Relaxed structures: Pnma Zr3N4(100) on P63mc ZnO(10-10)

1 cell of Zr3N4(100) on 2 of ZnO(10-10), with [010] along [1-210]; the film is strained by −1.4% and −3.8% in the plane and +2.8% along its normal. The learned potential PET-MAD placed the film on the substrate, for up to three pairs of terminations. DFT then relaxed up to 6 Å on each side of the interface, with the rest of the substrate held and the rest of the film rigid, and the same atoms of each slab alone.

The interface (40 N, 32 O, 32 Zn and 30 Zr atoms), relaxed in r2SCAN+rVV10:
134
Lattice="3.232 0 0 0 10.4037 0 0 0 60.48" pbc="T T F"
O 1.613 3.217 7.209
O 1.613 8.418 7.209
Zn 1.609 5.027 7.533
Zn 1.609 10.229 7.533
Zn 3.229 2.608 8.011
Zn 3.229 7.809 8.011
O 3.225 0.644 8.138
O 3.225 5.846 8.138
O 3.231 3.235 9.968
Zn 3.231 5.194 10.04
O 3.231 8.436 9.968
Zn 3.231 10.396 10.04
O 1.615 0.644 10.917
Zn 1.615 2.624 10.885
O 1.615 5.846 10.917
Zn 1.615 7.826 10.885
Zn 1.616 0.002 12.771
O 1.616 3.228 12.771
Zn 1.616 5.204 12.771
O 1.616 8.43 12.771
O 0 0.627 13.704
Zn 0 2.603 13.704
O 0 5.829 13.704
Zn 0 7.805 13.704
Zn 0 0.002 15.57
O 0 3.228 15.57
Zn 0 5.204 15.57
O 0 8.43 15.57
O 1.616 0.627 16.503
Zn 1.616 2.603 16.503
O 1.616 5.829 16.503
Zn 1.616 7.805 16.503
Zn 1.616 0.002 18.369
O 1.616 3.228 18.369
Zn 1.616 5.204 18.369
O 1.616 8.43 18.369
O 0 0.627 19.302
Zn 0 2.603 19.302
O 0 5.829 19.302
Zn 0 7.805 19.302
Zn 0 0.002 21.168
O 0 3.228 21.168
Zn 0 5.204 21.168
O 0 8.43 21.168
O 1.616 0.627 22.101
Zn 1.616 2.603 22.101
O 1.616 5.829 22.101
Zn 1.616 7.805 22.101
O 1.559 3.3 23.908
Zn 1.599 10.341 23.931
Zn 1.578 5.269 24.012
O 1.746 8.383 23.978
Zn 3.178 2.562 24.728
O 3.214 0.6 24.817
O 3.185 5.881 25.04
Zn 0.13 7.856 24.991
O 3.09 3.267 26.513
Zn 3.185 0.098 26.713
O 0.535 8.525 26.787
Zn 3.039 5.206 26.855
Zn 1.478 2.886 27.446
O 1.539 0.953 27.495
O 1.404 4.955 28.05
Zn 2.143 8.274 27.981
N 2.827 9.636 29.269
N 2.791 7.099 29.49
Zr 1.188 0.458 29.564
Zr 1.18 5.924 29.894
N 2.842 1.943 30.348
N 2.835 4.681 31.012
Zr 1.224 3.141 31.158
Zr 2.818 8.511 31.199
N 1.212 9.951 31.51
N 1.201 7.067 32.074
Zr 2.834 0.699 32.721
N 1.219 2.053 32.8
Zr 2.831 5.664 32.943
N 2.828 9.229 33.67
N 1.211 4.615 33.759
Zr 1.212 8.248 34.451
N 2.832 1.405 34.766
Zr 1.216 2.735 34.796
N 2.83 6.745 35.16
Zr 1.214 5.438 36.039
N 2.831 3.954 36.12
N 1.214 9.154 36.383
Zr 2.829 0.231 36.465
N 1.214 1.544 37.344
N 1.214 6.606 37.739
Zr 2.829 7.934 37.708
Zr 2.829 3.038 38.048
N 2.83 9.82 38.688
N 1.214 4.096 38.839
Zr 1.215 0.48 39.471
Zr 1.213 5.98 39.819
N 2.829 7.309 39.781
N 2.831 1.972 40.182
Zr 1.213 3.281 41.062
N 2.829 4.764 41.139
N 1.215 9.966 41.398
Zr 2.832 8.487 41.473
N 1.214 7.175 42.354
Zr 2.832 0.78 42.722
N 1.216 2.106 42.757
Zr 2.831 5.683 43.066
N 2.83 9.299 43.7
N 1.214 4.618 43.846
Zr 1.213 8.241 44.486
N 2.832 1.405 44.799
Zr 1.216 2.735 44.829
N 2.83 6.745 45.192
Zr 1.214 5.438 46.072
N 2.831 3.954 46.153
N 1.214 9.154 46.416
Zr 2.829 0.231 46.498
N 1.214 1.544 47.377
Zr 2.829 7.934 47.741
N 1.214 6.606 47.772
Zr 2.829 3.038 48.081
N 2.83 9.839 48.674
N 1.212 4.02 48.928
Zr 1.214 0.431 49.487
Zr 1.213 5.929 49.816
N 2.829 7.308 49.78
N 2.828 1.874 50.419
N 2.828 4.817 51.086
Zr 1.214 3.369 51.397
N 1.214 9.837 51.417
Zr 2.83 8.291 51.503
Zr 2.828 0.873 52.294
N 1.215 7.165 52.348
N 1.213 1.877 52.901
Zr 2.824 5.568 53.02
N 1.21 4.423 53.305

The strained slab of Pnma Zr3N4(100) alone (40 N and 30 Zr atoms), relaxed in r2SCAN+rVV10:
70
Lattice="3.232 0 0 0 10.4037 0 0 0 38.4" pbc="T T F"
N 2.828 9.658 7.138
Zr 1.212 0.392 7.449
N 2.828 7.049 7.545
Zr 1.212 6.035 8.134
N 2.828 1.937 8.201
Zr 1.212 3.078 9.021
N 2.828 4.63 9.014
Zr 2.828 8.555 8.998
N 1.212 9.983 9.368
N 1.212 7.048 10.016
Zr 2.829 0.697 10.634
N 1.213 2.051 10.715
Zr 2.828 5.631 10.953
N 2.827 9.225 11.578
N 1.212 4.616 11.752
Zr 1.212 8.255 12.373
N 2.83 1.39 12.699
Zr 1.213 2.72 12.729
N 2.827 6.73 13.092
Zr 1.212 5.422 13.972
N 2.828 3.939 14.053
N 1.212 9.139 14.315
Zr 2.826 0.216 14.398
N 1.212 1.528 15.277
Zr 2.826 7.919 15.641
N 1.211 6.591 15.672
Zr 2.826 3.023 15.981
N 2.828 9.805 16.621
N 1.211 4.081 16.772
Zr 1.212 0.465 17.403
N 2.826 7.294 17.714
Zr 1.211 5.964 17.752
N 2.828 1.957 18.115
Zr 1.211 3.266 18.995
N 2.827 4.749 19.072
N 1.212 9.951 19.33
Zr 2.829 8.472 19.406
N 1.211 7.159 20.287
Zr 2.829 0.764 20.655
N 1.213 2.091 20.69
Zr 2.828 5.668 20.999
N 2.827 9.284 21.633
N 1.211 4.603 21.779
Zr 1.211 8.226 22.419
N 2.83 1.39 22.732
Zr 1.213 2.72 22.762
N 2.827 6.73 23.125
Zr 1.212 5.422 24.004
N 2.828 3.939 24.086
N 1.212 9.139 24.348
Zr 2.826 0.216 24.43
N 1.212 1.528 25.31
N 1.211 6.591 25.705
Zr 2.826 7.919 25.674
Zr 2.826 3.023 26.013
N 2.828 9.824 26.606
N 1.21 4.004 26.86
Zr 1.212 0.415 27.42
Zr 1.21 5.914 27.748
N 2.827 7.293 27.713
N 2.825 1.859 28.352
N 2.825 4.802 29.019
Zr 1.211 3.353 29.329
N 1.211 9.822 29.35
Zr 2.828 8.276 29.435
Zr 2.825 0.858 30.227
N 1.213 7.15 30.281
N 1.21 1.862 30.834
Zr 2.822 5.553 30.953
N 1.207 4.408 31.238

The interface (40 N, 32 O, 32 Zn and 30 Zr atoms), relaxed in r2SCAN+rVV10:
134
Lattice="3.232 0 0 0 10.4037 0 0 0 60.48" pbc="T T F"
O 1.613 3.217 6.572
O 1.613 8.418 6.572
Zn 1.609 5.027 6.896
Zn 1.609 10.229 6.896
Zn 3.229 2.608 7.374
Zn 3.229 7.809 7.374
O 3.225 0.644 7.5
O 3.225 5.846 7.5
O 3.231 3.235 9.33
O 3.231 8.436 9.33
Zn 3.231 5.194 9.403
Zn 3.231 10.396 9.403
Zn 1.615 2.624 10.248
Zn 1.615 7.826 10.248
O 1.615 0.644 10.279
O 1.615 5.846 10.279
Zn 1.616 0.002 12.133
O 1.616 3.228 12.133
Zn 1.616 5.204 12.133
O 1.616 8.43 12.133
O 0 0.627 13.066
Zn 0 2.603 13.066
O 0 5.829 13.066
Zn 0 7.805 13.066
Zn 0 0.002 14.932
O 0 3.228 14.932
Zn 0 5.204 14.932
O 0 8.43 14.932
O 1.616 0.627 15.865
Zn 1.616 2.603 15.865
O 1.616 5.829 15.865
Zn 1.616 7.805 15.865
Zn 1.616 0.002 17.731
O 1.616 3.228 17.731
Zn 1.616 5.204 17.731
O 1.616 8.43 17.731
O 0 0.627 18.665
Zn 0 2.603 18.665
O 0 5.829 18.665
Zn 0 7.805 18.665
Zn 0 0.002 20.53
O 0 3.228 20.53
Zn 0 5.204 20.53
O 0 8.43 20.53
O 1.616 0.627 21.463
Zn 1.616 2.603 21.463
O 1.616 5.829 21.463
Zn 1.616 7.805 21.463
Zn 1.64 5.189 23.336
O 1.697 8.422 23.322
Zn 1.583 10.388 23.294
O 1.583 3.209 23.357
O 3.2 0.673 24.18
Zn 0.084 7.716 24.22
Zn 3.197 2.651 24.317
O 0.023 5.761 24.268
Zn 3.092 10.302 25.925
O 0.253 8.411 26.04
Zn 0.066 5.267 26.242
O 3.119 3.22 26.255
O 1.487 0.607 26.886
O 1.681 5.879 27.042
Zn 1.501 2.593 27.114
Zn 1.888 7.755 27.05
N 2.599 9.087 28.585
Zr 1.01 10.314 28.806
N 1.151 2.125 29.235
N 1.01 6.799 30.244
Zr 2.751 2.773 30.326
Zr 2.624 8.032 30.445
N 1.014 9.63 30.939
N 2.626 4.381 31.477
Zr 1.013 5.594 31.887
N 2.68 1.804 32.154
Zr 1.063 0.533 32.462
N 2.64 7.075 32.759
Zr 1.028 8.241 33.618
N 2.651 9.775 33.641
Zr 2.649 3.183 33.875
N 1.029 4.611 33.953
N 1.034 1.802 34.858
Zr 2.649 5.816 35.222
N 1.034 7.144 35.253
Zr 2.649 0.308 35.562
N 2.65 3.929 36.202
N 1.034 9.654 36.353
Zr 1.035 2.866 36.985
N 2.649 6.441 37.295
Zr 1.033 7.77 37.334
N 2.651 1.374 37.696
Zr 1.034 0.065 38.577
N 2.649 8.985 38.654
N 1.035 3.783 38.912
Zr 2.652 5.263 38.987
N 1.034 6.575 39.868
Zr 2.652 2.566 40.236
N 1.035 1.24 40.272
Zr 2.651 8.066 40.581
N 2.65 4.451 41.215
N 1.034 9.132 41.36
Zr 1.033 5.509 42
Zr 1.036 0.611 42.343
N 2.652 1.94 42.313
N 2.65 7.005 42.707
Zr 1.034 8.312 43.586
N 2.651 9.795 43.668
N 1.034 4.595 43.93
Zr 2.649 3.115 44.012
N 1.034 1.802 44.891
Zr 2.649 5.816 45.255
N 1.034 7.144 45.286
Zr 2.649 0.308 45.595
N 2.65 3.929 46.235
N 1.034 9.654 46.386
Zr 1.035 2.866 47.018
N 2.649 6.441 47.328
Zr 1.033 7.77 47.367
N 2.651 1.374 47.729
N 2.651 8.944 48.612
Zr 1.036 10.389 48.708
N 1.033 3.835 48.911
Zr 2.648 5.364 49.001
N 1.032 6.508 49.901
Zr 2.652 2.66 50.034
N 1.036 1.411 50.397
Zr 2.651 8.008 50.685
N 1.034 9.255 51
N 2.65 4.081 51.518
Zr 1.04 0.435 52.217
Zr 1.033 5.648 52.206
N 2.651 6.901 52.417
N 2.656 1.157 53.206
Zr 2.648 3.271 53.473
N 1.032 4.34 53.922

The strained slab of Pnma Zr3N4(100) alone (40 N and 30 Zr atoms), relaxed in r2SCAN+rVV10:
70
Lattice="3.232 0 0 0 10.4037 0 0 0 38.4" pbc="T T F"
N 2.662 9.184 6.544
Zr 1.047 10.246 7.03
N 1.054 1.938 7.352
N 1.046 6.624 8.079
Zr 2.67 2.708 8.29
Zr 2.663 7.862 8.254
N 1.047 9.437 8.964
N 2.662 4.293 9.506
Zr 1.046 5.53 9.825
N 2.667 1.738 10.111
Zr 1.051 0.494 10.409
N 2.663 7.03 10.609
Zr 1.046 8.197 11.485
N 2.663 9.725 11.565
Zr 2.664 3.166 11.787
N 1.047 4.597 11.887
N 1.048 1.78 12.767
Zr 2.663 5.793 13.131
N 1.048 7.121 13.162
Zr 2.662 0.285 13.471
N 2.664 3.907 14.111
N 1.048 9.631 14.262
Zr 1.048 2.843 14.893
N 2.663 6.418 15.204
Zr 1.047 7.748 15.242
N 2.664 1.351 15.605
Zr 1.047 0.043 16.485
N 2.663 8.963 16.562
N 1.048 3.761 16.82
Zr 2.665 5.24 16.896
N 1.048 6.553 17.777
Zr 2.666 2.544 18.145
N 1.049 1.217 18.18
Zr 2.665 8.044 18.489
N 2.663 4.428 19.123
N 1.047 9.11 19.269
Zr 1.047 5.487 19.909
N 2.666 1.918 20.222
Zr 1.049 0.589 20.252
N 2.663 6.982 20.615
Zr 1.048 8.29 21.494
N 2.664 9.773 21.576
N 1.048 4.573 21.838
Zr 2.662 3.093 21.921
N 1.048 1.78 22.8
Zr 2.663 5.793 23.164
N 1.048 7.121 23.195
Zr 2.662 0.285 23.503
N 2.664 3.907 24.144
N 1.048 9.631 24.295
Zr 1.048 2.843 24.926
N 2.663 6.418 25.237
Zr 1.047 7.748 25.275
N 2.664 1.351 25.638
N 2.664 8.921 26.521
Zr 1.05 10.367 26.617
N 1.047 3.813 26.82
Zr 2.662 5.342 26.91
N 1.045 6.486 27.809
Zr 2.666 2.637 27.943
N 1.049 1.389 28.305
Zr 2.664 7.985 28.594
N 1.048 9.233 28.908
N 2.664 4.059 29.427
Zr 1.053 0.413 30.125
Zr 1.047 5.626 30.114
N 2.664 6.879 30.326
N 2.67 1.135 31.115
Zr 2.662 3.249 31.382
N 1.045 4.318 31.831

The interface (40 N, 32 O, 32 Zn and 30 Zr atoms), relaxed in r2SCAN+rVV10:
134
Lattice="3.232 0 0 0 10.4037 0 0 0 60.48" pbc="T T F"
O 1.613 3.217 6.589
O 1.613 8.418 6.589
Zn 1.609 5.027 6.913
Zn 1.609 10.229 6.913
Zn 3.229 2.608 7.391
Zn 3.229 7.809 7.391
O 3.225 0.644 7.518
O 3.225 5.846 7.518
O 3.231 3.235 9.347
O 3.231 8.436 9.347
Zn 3.231 5.194 9.42
Zn 3.231 10.396 9.42
O 1.615 0.644 10.297
Zn 1.615 2.624 10.265
O 1.615 5.846 10.297
Zn 1.615 7.826 10.265
Zn 1.616 0.002 12.151
O 1.616 3.228 12.151
Zn 1.616 5.204 12.151
O 1.616 8.43 12.151
O 0 0.627 13.084
Zn 0 2.603 13.084
O 0 5.829 13.084
Zn 0 7.805 13.084
Zn 0 0.002 14.95
O 0 3.228 14.95
Zn 0 5.204 14.95
O 0 8.43 14.95
O 1.616 0.627 15.883
Zn 1.616 2.603 15.883
O 1.616 5.829 15.883
Zn 1.616 7.805 15.883
Zn 1.616 0.002 17.749
O 1.616 3.228 17.749
Zn 1.616 5.204 17.749
O 1.616 8.43 17.749
O 0 0.627 18.682
Zn 0 2.603 18.682
O 0 5.829 18.682
Zn 0 7.805 18.682
Zn 0 0.002 20.548
O 0 3.228 20.548
Zn 0 5.204 20.548
O 0 8.43 20.548
O 1.616 0.627 21.481
Zn 1.616 2.603 21.481
O 1.616 5.829 21.481
Zn 1.616 7.805 21.481
O 1.594 3.252 23.342
O 1.7 8.433 23.324
Zn 1.638 0.002 23.36
Zn 1.566 5.228 23.35
Zn 3.209 2.596 24.224
O 0.022 0.645 24.267
O 3.179 5.831 24.29
Zn 0.082 7.809 24.25
O 3.179 3.269 26.135
O 0.319 8.444 26.068
Zn 3.026 5.252 26.163
Zn 0.059 10.399 26.197
Zn 1.559 2.432 26.757
O 1.677 0.611 27.028
O 1.402 5.781 27.119
Zn 1.923 8.003 27.096
N 2.53 7.718 28.922
Zr 0.887 6.227 29.131
N 2.573 4.882 29.992
Zr 1.041 9.086 30.253
N 2.656 10.309 30.356
Zr 0.965 3.56 30.933
N 0.95 7.077 31.206
N 2.578 2.463 31.557
Zr 2.566 6.165 32.113
Zr 2.639 0.488 32.344
N 1.029 9.588 32.419
N 0.967 4.594 32.786
N 0.972 1.8 33.824
Zr 2.586 3.204 33.75
N 2.595 7.013 34.044
Zr 0.986 8.519 34.173
N 2.598 9.794 35.032
N 2.597 4.453 35.427
Zr 0.98 5.781 35.396
Zr 0.98 0.885 35.736
N 0.982 7.667 36.376
N 2.597 1.943 36.527
Zr 2.598 8.731 37.158
Zr 2.597 3.827 37.507
N 0.98 5.156 37.469
N 0.982 10.223 37.87
Zr 2.597 1.128 38.75
N 0.981 2.612 38.827
N 2.598 7.814 39.085
Zr 0.983 6.334 39.16
N 2.597 5.022 40.042
Zr 0.983 9.031 40.41
N 2.599 10.357 40.445
Zr 0.982 3.53 40.754
N 0.981 7.146 41.388
N 2.597 2.465 41.534
Zr 2.597 6.088 42.173
Zr 2.599 0.582 42.517
N 0.984 9.656 42.487
N 0.981 4.592 42.88
N 0.982 1.802 43.841
Zr 2.598 3.285 43.759
N 2.598 7.002 44.103
Zr 0.98 8.482 44.185
N 2.598 9.794 45.065
Zr 0.98 5.781 45.429
N 2.597 4.453 45.46
Zr 0.98 0.885 45.768
N 0.982 7.667 46.409
N 2.597 1.943 46.56
Zr 2.598 8.731 47.191
Zr 2.597 3.827 47.54
N 0.98 5.156 47.501
N 0.982 10.223 47.903
Zr 2.598 1.076 48.732
N 0.982 2.597 48.883
N 2.598 7.822 49.111
Zr 0.982 6.421 49.198
N 2.596 5.028 50.166
N 2.598 0.034 50.519
Zr 0.982 9.122 50.599
Zr 0.982 3.468 50.767
N 0.981 7.152 51.363
N 2.597 2.542 51.694
Zr 2.596 6.035 52.025
N 0.979 9.691 52.597
Zr 2.596 0.525 52.683
N 0.983 4.77 52.966
Zr 2.589 3.262 53.671
N 0.979 1.956 53.933

The strained slab of Pnma Zr3N4(100) alone (40 N and 30 Zr atoms), relaxed in r2SCAN+rVV10:
70
Lattice="3.232 0 0 0 10.4037 0 0 0 38.4" pbc="T T F"
N 2.606 7.435 6.58
Zr 0.99 6.331 7.104
N 2.606 4.798 7.918
N 0.99 10.129 7.971
Zr 2.606 8.898 8.144
Zr 0.99 3.597 8.752
N 0.99 7.219 9.046
N 2.606 2.238 9.37
Zr 0.991 0.652 9.804
Zr 2.606 6.154 10.057
N 2.606 9.658 10.347
N 0.99 4.613 10.584
Zr 2.606 3.14 11.657
N 0.99 1.87 11.767
N 2.606 7.034 11.894
Zr 0.991 8.67 11.885
N 2.607 9.807 12.925
N 2.606 4.465 13.32
Zr 0.989 5.793 13.289
Zr 0.989 0.898 13.629
N 0.991 7.68 14.269
N 2.607 1.956 14.42
Zr 2.607 8.744 15.052
Zr 2.606 3.839 15.4
N 0.989 5.168 15.362
N 0.991 10.236 15.763
Zr 2.606 1.141 16.643
N 0.99 2.624 16.72
N 2.607 7.826 16.979
Zr 0.992 6.347 17.054
N 2.606 5.034 17.935
Zr 0.992 9.043 18.303
N 2.608 10.37 18.338
Zr 0.992 3.543 18.647
N 0.99 7.159 19.281
N 2.606 2.478 19.427
Zr 2.606 6.101 20.067
Zr 2.608 0.595 20.41
N 0.993 9.669 20.38
N 0.99 4.604 20.773
N 0.991 1.814 21.734
Zr 2.607 3.297 21.652
N 2.607 7.014 21.996
Zr 0.989 8.494 22.079
N 2.607 9.807 22.958
Zr 0.989 5.793 23.322
N 2.606 4.465 23.353
Zr 0.989 0.898 23.662
N 0.991 7.68 24.302
N 2.607 1.956 24.453
Zr 2.607 8.744 25.084
Zr 2.606 3.839 25.433
N 0.989 5.168 25.395
N 0.991 10.236 25.796
Zr 2.607 1.088 26.626
N 0.991 2.609 26.776
N 2.607 7.835 27.004
Zr 0.991 6.433 27.092
N 2.605 5.04 28.059
N 2.607 0.046 28.413
Zr 0.991 9.135 28.492
Zr 0.991 3.481 28.66
N 0.99 7.164 29.256
N 2.606 2.554 29.587
Zr 2.605 6.048 29.918
N 0.988 9.704 30.491
Zr 2.605 0.538 30.577
N 0.992 4.783 30.859
Zr 2.598 3.274 31.564
N 0.988 1.968 31.826
